Relaxed structures: ZrPd2P2

In ZrPd2P2, every Zr atom was replaced by Hf or Ta. Each began in the structure of ZrPd2P2, and the atoms and the lattice relaxed within its symmetry.

ZrPd2P2 (P-3m1), relaxed in LDA (VASP):
{"group": "P-3m1", "cell": {"a": 3.859, "c": 6.159}, "sites": [["P", "2d", "1/3", "2/3", 0.7583], ["Pd", "2d", "1/3", "2/3", 0.3586], ["Zr", "1a", 0, 0, 0]]}

ZrPd2P2 (P-3m1), relaxed in LAK (VASP):
{"group": "P-3m1", "cell": {"a": 3.948, "c": 6.386}, "sites": [["P", "2d", "1/3", "2/3", 0.7621], ["Pd", "2d", "1/3", "2/3", 0.3561], ["Zr", "1a", 0, 0, 0]]}

ZrPd2P2 (P-3m1), relaxed in MS-B86bl (VASP):
{"group": "P-3m1", "cell": {"a": 3.902, "c": 6.235}, "sites": [["P", "2d", "1/3", "2/3", 0.7571], ["Pd", "2d", "1/3", "2/3", 0.3588], ["Zr", "1a", 0, 0, 0]]}

ZrPd2P2 (P-3m1), relaxed in HSEsol (our DFT code):
{"group": "P-3m1", "cell": {"a": 3.865, "c": 6.174}, "sites": [["P", "2d", "1/3", "2/3", 0.7585], ["Pd", "2d", "1/3", "2/3", 0.3593], ["Zr", "1a", 0, 0, 0]]}

ZrPd2P2 (P-3m1), relaxed in HSE06 (our DFT code):
{"group": "P-3m1", "cell": {"a": 3.893, "c": 6.228}, "sites": [["P", "2d", "1/3", "2/3", 0.7593], ["Pd", "2d", "1/3", "2/3", 0.3588], ["Zr", "1a", 0, 0, 0]]}

HfPd2P2 (P-3m1), relaxed in LDA (VASP):
{"group": "P-3m1", "cell": {"a": 3.86, "c": 6.08}, "sites": [["Hf", "1a", 0, 0, 0], ["P", "2d", "1/3", "2/3", 0.7627], ["Pd", "2d", "1/3", "2/3", 0.3562]]}

HfPd2P2 (P-3m1), relaxed in LAK (VASP):
{"group": "P-3m1", "cell": {"a": 3.947, "c": 6.291}, "sites": [["Hf", "1a", 0, 0, 0], ["P", "2d", "1/3", "2/3", 0.7677], ["Pd", "2d", "1/3", "2/3", 0.3535]]}

HfPd2P2 (P-3m1), relaxed in MS-B86bl (VASP):
{"group": "P-3m1", "cell": {"a": 3.908, "c": 6.126}, "sites": [["Hf", "1a", 0, 0, 0], ["P", "2d", "1/3", "2/3", 0.7618], ["Pd", "2d", "1/3", "2/3", 0.3555]]}

HfPd2P2 (P-3m1), relaxed in HSEsol (our DFT code):
{"group": "P-3m1", "cell": {"a": 3.875, "c": 6.101}, "sites": [["Hf", "1a", 0, 0, 0], ["P", "2d", "1/3", "2/3", 0.7612], ["Pd", "2d", "1/3", "2/3", 0.3562]]}

HfPd2P2 (P-3m1), relaxed in HSE06 (our DFT code):
{"group": "P-3m1", "cell": {"a": 3.99, "c": 5.934}, "sites": [["Hf", "1a", 0, 0, 0], ["P", "2d", "1/3", "2/3", 0.7544], ["Pd", "2d", "1/3", "2/3", 0.3351]]}

TaPd2P2 (P-3m1), relaxed in PBEsol (our DFT code):
{"group": "P-3m1", "cell": {"a": 3.88, "c": 5.9}, "sites": [["P", "2d", "1/3", "2/3", 0.7653], ["Pd", "2d", "1/3", "2/3", 0.3406], ["Ta", "1a", 0, 0, 0]]}

TaPd2P2 (P-3m1), relaxed in LDA (VASP):
{"group": "P-3m1", "cell": {"a": 3.868, "c": 5.858}, "sites": [["P", "2d", "1/3", "2/3", 0.7644], ["Pd", "2d", "1/3", "2/3", 0.3398], ["Ta", "1a", 0, 0, 0]]}

TaPd2P2 (P-3m1), relaxed in LAK (VASP):
{"group": "P-3m1", "cell": {"a": 3.912, "c": 6.163}, "sites": [["P", "2d", "1/3", "2/3", 0.7735], ["Pd", "2d", "1/3", "2/3", 0.3438], ["Ta", "1a", 0, 0, 0]]}

TaPd2P2 (P-3m1), relaxed in MS-B86bl (VASP):
{"group": "P-3m1", "cell": {"a": 3.903, "c": 5.9}, "sites": [["P", "2d", "1/3", "2/3", 0.7648], ["Pd", "2d", "1/3", "2/3", 0.3394], ["Ta", "1a", 0, 0, 0]]}

TaPd2P2 (P-3m1), relaxed in HSEsol (our DFT code):
{"group": "P-3m1", "cell": {"a": 3.877, "c": 5.855}, "sites": [["P", "2d", "1/3", "2/3", 0.7642], ["Pd", "2d", "1/3", "2/3", 0.3354], ["Ta", "1a", 0, 0, 0]]}

TaPd2P2 (P-3m1), relaxed in HSE06 (our DFT code):
{"group": "P-3m1", "cell": {"a": 3.901, "c": 5.916}, "sites": [["P", "2d", "1/3", "2/3", 0.7656], ["Pd", "2d", "1/3", "2/3", 0.3353], ["Ta", "1a", 0, 0, 0]]}

TaPd2P2 (P-3m1), held on the lattice of ZrPd2P2, relaxed in r2SCAN (our DFT code):
{"group": "P-3m1", "cell": {"a": 3.899, "c": 6.287}, "sites": [["P", "2d", "1/3", "2/3", 0.7705], ["Pd", "2d", "1/3", "2/3", 0.3427], ["Ta", "1a", 0, 0, 0]]}

TaPd2P2 (P-3m1), held on the lattice of ZrPd2P2, relaxed in PBEsol (our DFT code):
{"group": "P-3m1", "cell": {"a": 3.878, "c": 6.193}, "sites": [["P", "2d", "1/3", "2/3", 0.7678], ["Pd", "2d", "1/3", "2/3", 0.3445], ["Ta", "1a", 0, 0, 0]]}

TaPd2P2 (P-3m1), held on the lattice of ZrPd2P2, relaxed in LDA (VASP):
{"group": "P-3m1", "cell": {"a": 3.859, "c": 6.159}, "sites": [["P", "2d", "1/3", "2/3", 0.7672], ["Pd", "2d", "1/3", "2/3", 0.346], ["Ta", "1a", 0, 0, 0]]}

TaPd2P2 (P-3m1), held on the lattice of ZrPd2P2, relaxed in LAK (VASP):
{"group": "P-3m1", "cell": {"a": 3.948, "c": 6.386}, "sites": [["P", "2d", "1/3", "2/3", 0.7774], ["Pd", "2d", "1/3", "2/3", 0.3374], ["Ta", "1a", 0, 0, 0]]}

TaPd2P2 (P-3m1), held on the lattice of ZrPd2P2, relaxed in MS-B86bl (VASP):
{"group": "P-3m1", "cell": {"a": 3.901, "c": 6.237}, "sites": [["P", "2d", "1/3", "2/3", 0.768], ["Pd", "2d", "1/3", "2/3", 0.3428], ["Ta", "1a", 0, 0, 0]]}

TaPd2P2 (P-3m1), held on the lattice of ZrPd2P2, relaxed in HSEsol (our DFT code):
{"group": "P-3m1", "cell": {"a": 3.865, "c": 6.174}, "sites": [["P", "2d", "1/3", "2/3", 0.7676], ["Pd", "2d", "1/3", "2/3", 0.3384], ["Ta", "1a", 0, 0, 0]]}

TaPd2P2 (P-3m1), held on the lattice of ZrPd2P2, relaxed in HSE06 (our DFT code):
{"group": "P-3m1", "cell": {"a": 3.893, "c": 6.228}, "sites": [["P", "2d", "1/3", "2/3", 0.7696], ["Pd", "2d", "1/3", "2/3", 0.3364], ["Ta", "1a", 0, 0, 0]]}
